Relaxed structures: P63/mmc WSe2(0001) on Fm-3m CsF(100)

9 cells of WSe2(0001) on 5 of CsF(100), with [1-100] along [001]; the film is strained by +4.1% and +0.2% in the plane and −0.6% along its normal. The learned potential PET-MAD placed the film on the substrate, for up to three pairs of terminations. DFT then relaxed up to 6 Å on each side of the interface, with the rest of the substrate held and the rest of the film rigid, and the same atoms of each slab alone.

The interface (35 Cs, 35 F, 72 Se and 36 W atoms), relaxed in r2SCAN+rVV10:
178
Lattice="4.2077 4.2077 0 -12.6233 8.4155 0 0 0 57.6" pbc="T T F"
Cs -0.002 0.001 6.563
Cs -4.21 4.209 6.563
Cs -0.002 4.209 6.563
Cs -8.418 8.417 6.563
Cs -4.21 8.417 6.563
F -2.109 2.104 6.674
F 2.099 2.104 6.674
F -6.317 6.312 6.674
F -2.109 6.312 6.674
F -6.317 10.52 6.674
F -0.001 0.008 9.507
F -4.209 4.216 9.507
F -0.001 4.216 9.507
F -8.417 8.424 9.507
F -4.209 8.424 9.507
Cs -2.097 2.112 9.577
Cs 2.111 2.112 9.577
Cs -6.305 6.32 9.577
Cs -2.097 6.32 9.577
Cs -6.305 10.527 9.577
Cs 0 0 12.566
F -2.104 2.104 12.566
F 2.104 2.104 12.566
Cs -4.208 4.208 12.566
Cs 0 4.208 12.566
F -6.312 6.312 12.566
F -2.104 6.312 12.566
Cs -8.415 8.415 12.566
Cs -4.208 8.415 12.566
F -6.312 10.519 12.566
F 0 0 15.541
Cs -2.104 2.104 15.541
Cs 2.104 2.104 15.541
F -4.208 4.208 15.541
F 0 4.208 15.541
Cs -6.312 6.312 15.541
Cs -2.104 6.312 15.541
F -8.415 8.415 15.541
F -4.208 8.415 15.541
Cs -6.312 10.519 15.541
Cs 0 0 18.517
F -2.104 2.104 18.517
F 2.104 2.104 18.517
Cs -4.208 4.208 18.517
Cs 0 4.208 18.517
F -6.312 6.312 18.517
F -2.104 6.312 18.517
Cs -8.415 8.415 18.517
Cs -4.208 8.415 18.517
F -6.312 10.519 18.517
Cs -2.086 2.101 21.518
F -4.188 4.206 21.533
F 0.018 4.205 21.533
Cs -6.299 6.305 21.518
Cs -2.085 6.311 21.518
F -12.61 8.408 21.532
F -8.395 8.415 21.534
F -4.195 8.409 21.532
Cs -10.506 10.511 21.517
Cs -6.292 10.52 21.52
F -6.281 6.294 24.448
F -10.489 10.504 24.449
F -2.064 2.096 24.452
Cs -4.163 4.206 24.502
Cs 0.038 4.204 24.502
F -2.063 6.308 24.451
Cs -8.366 8.421 24.505
Cs -4.184 8.395 24.5
F -6.266 10.52 24.452
Cs -8.39 12.604 24.5
Se 0.816 1.345 27.974
Se -1.531 3.673 27.973
Se 1.755 4.61 27.971
Se -7.125 5.084 27.973
Se -3.864 6.02 27.971
Se -0.594 6.943 27.973
Se -9.478 7.41 27.974
Se -6.197 8.348 27.97
Se -8.539 10.686 27.971
W -1.065 1.797 29.613
W 2.208 2.732 29.614
W -3.408 4.136 29.612
W -0.13 5.067 29.612
W -5.741 6.473 29.616
W -2.469 7.41 29.614
W -11.354 7.875 29.612
W -8.078 8.806 29.611
W -4.802 9.742 29.613
Se 0.814 1.339 31.255
Se -1.527 3.677 31.253
Se 1.749 4.611 31.255
Se -7.133 5.08 31.259
Se -3.861 6.015 31.256
Se -0.589 6.947 31.254
Se -9.473 7.414 31.253
Se -6.199 8.352 31.255
Se -8.536 10.686 31.253
Se -1.085 1.777 34.491
Se 2.188 2.712 34.491
Se -3.423 4.114 34.491
Se -0.15 5.05 34.491
Se -5.76 6.452 34.491
Se -2.488 7.387 34.491
Se -11.371 7.855 34.491
Se -8.098 8.79 34.491
Se -4.825 9.725 34.491
W 0.795 1.318 36.134
W -1.543 3.655 36.134
W 1.73 4.59 36.134
W -7.153 5.058 36.134
W -3.881 5.993 36.134
W -0.608 6.928 36.134
W -9.491 7.396 36.134
W -6.218 8.331 36.134
W -8.556 10.668 36.134
Se -1.085 1.777 37.778
Se 2.188 2.712 37.778
Se -3.423 4.115 37.778
Se -0.15 5.05 37.778
Se -5.76 6.452 37.778
Se -2.487 7.388 37.778
Se -11.371 7.855 37.778
Se -8.098 8.79 37.778
Se -4.825 9.725 37.778
Se 0.801 1.319 40.993
Se -1.537 3.657 40.993
Se 1.736 4.592 40.993
Se -7.147 5.06 40.993
Se -3.875 5.995 40.993
Se -0.602 6.93 40.993
Se -9.485 7.397 40.993
Se -6.212 8.332 40.993
Se -8.55 10.67 40.993
W -1.078 1.779 42.635
W 2.195 2.714 42.635
W -3.416 4.116 42.635
W -0.143 5.051 42.635
W -5.753 6.454 42.635
W -2.481 7.389 42.635
W -11.364 7.857 42.635
W -8.091 8.792 42.635
W -4.818 9.727 42.635
Se 0.801 1.318 44.277
Se -1.536 3.656 44.277
Se 1.736 4.591 44.277
Se -7.147 5.058 44.277
Se -3.874 5.994 44.277
Se -0.601 6.929 44.277
Se -9.484 7.396 44.277
Se -6.212 8.331 44.277
Se -8.549 10.669 44.277
Se -1.11 1.757 47.617
Se 2.163 2.692 47.617
Se -3.447 4.095 47.617
Se -0.175 5.03 47.617
Se -5.785 6.432 47.617
Se -2.512 7.367 47.617
Se -11.395 7.835 47.617
Se -8.123 8.77 47.617
Se -4.85 9.705 47.617
W 0.77 1.299 49.253
W -1.567 3.637 49.253
W 1.705 4.572 49.253
W -7.178 5.039 49.253
W -3.905 5.974 49.253
W -0.632 6.909 49.253
W -9.515 7.377 49.253
W -6.243 8.312 49.253
W -8.58 10.65 49.253
Se -1.107 1.758 50.893
Se 2.166 2.693 50.893
Se -3.445 4.096 50.893
Se -0.172 5.031 50.893
Se -5.782 6.433 50.893
Se -2.51 7.368 50.893
Se -11.392 7.836 50.893
Se -8.12 8.771 50.893
Se -4.847 9.706 50.893

The strained slab of P63/mmc WSe2(0001) alone (72 Se and 36 W atoms), relaxed in r2SCAN+rVV10:
108
Lattice="4.2077 4.2077 0 -12.6233 8.4155 0 0 0 38.4" pbc="T T F"
Se 0.814 1.339 7.722
Se -1.524 3.676 7.722
Se 1.749 4.612 7.722
Se -7.133 5.078 7.722
Se -3.861 6.013 7.722
Se -0.588 6.949 7.721
Se -9.471 7.416 7.723
Se -6.198 8.351 7.722
Se -8.536 10.69 7.723
W -1.065 1.797 9.362
W 2.208 2.733 9.363
W -3.403 4.134 9.363
W -0.13 5.07 9.362
W -5.739 6.472 9.362
W -2.467 7.407 9.362
W -11.35 7.875 9.362
W -8.077 8.81 9.362
W -4.804 9.745 9.362
Se 0.814 1.339 11.003
Se -1.524 3.676 11.004
Se 1.749 4.612 11.003
Se -7.133 5.078 11.003
Se -3.861 6.013 11.004
Se -0.589 6.948 11.004
Se -9.471 7.416 11.003
Se -6.198 8.351 11.003
Se -8.536 10.689 11.003
Se -1.131 1.756 14.304
Se 2.142 2.691 14.304
Se -3.469 4.094 14.304
Se -0.196 5.029 14.304
Se -5.806 6.431 14.304
Se -2.533 7.367 14.304
Se -11.416 7.834 14.304
Se -8.144 8.769 14.304
Se -4.871 9.704 14.304
W 0.749 1.297 15.947
W -1.589 3.635 15.947
W 1.684 4.57 15.947
W -7.199 5.037 15.947
W -3.926 5.973 15.947
W -0.654 6.908 15.947
W -9.537 7.375 15.947
W -6.264 8.31 15.947
W -8.602 10.648 15.947
Se -1.131 1.757 17.591
Se 2.142 2.692 17.591
Se -3.468 4.094 17.591
Se -0.196 5.029 17.591
Se -5.806 6.432 17.591
Se -2.533 7.367 17.591
Se -11.416 7.835 17.591
Se -8.144 8.77 17.591
Se -4.871 9.705 17.591
Se 0.755 1.299 20.806
Se -1.583 3.636 20.806
Se 1.69 4.571 20.806
Se -7.193 5.039 20.806
Se -3.92 5.974 20.806
Se -0.648 6.909 20.806
Se -9.531 7.377 20.806
Se -6.258 8.312 20.806
Se -8.596 10.649 20.806
W -1.124 1.758 22.448
W 2.149 2.693 22.448
W -3.461 4.096 22.448
W -0.189 5.031 22.448
W -5.799 6.434 22.448
W -2.526 7.369 22.448
W -11.409 7.836 22.448
W -8.137 8.771 22.448
W -4.864 9.706 22.448
Se 0.756 1.298 24.09
Se -1.582 3.635 24.09
Se 1.691 4.57 24.09
Se -7.192 5.038 24.09
Se -3.92 5.973 24.09
Se -0.647 6.908 24.09
Se -9.53 7.376 24.09
Se -6.257 8.311 24.09
Se -8.595 10.648 24.09
Se -1.155 1.736 27.43
Se 2.117 2.671 27.43
Se -3.493 4.074 27.43
Se -0.22 5.009 27.43
Se -5.831 6.412 27.43
Se -2.558 7.347 27.43
Se -11.441 7.814 27.43
Se -8.168 8.749 27.43
Se -4.896 9.684 27.43
W 0.724 1.278 29.066
W -1.613 3.616 29.066
W 1.659 4.551 29.066
W -7.223 5.019 29.066
W -3.951 5.954 29.066
W -0.678 6.889 29.066
W -9.561 7.356 29.066
W -6.288 8.291 29.066
W -8.626 10.629 29.066
Se -1.153 1.737 30.706
Se 2.12 2.672 30.706
Se -3.49 4.075 30.706
Se -0.218 5.01 30.706
Se -5.828 6.413 30.706
Se -2.555 7.348 30.706
Se -11.438 7.815 30.706
Se -8.166 8.75 30.706
Se -4.893 9.685 30.706
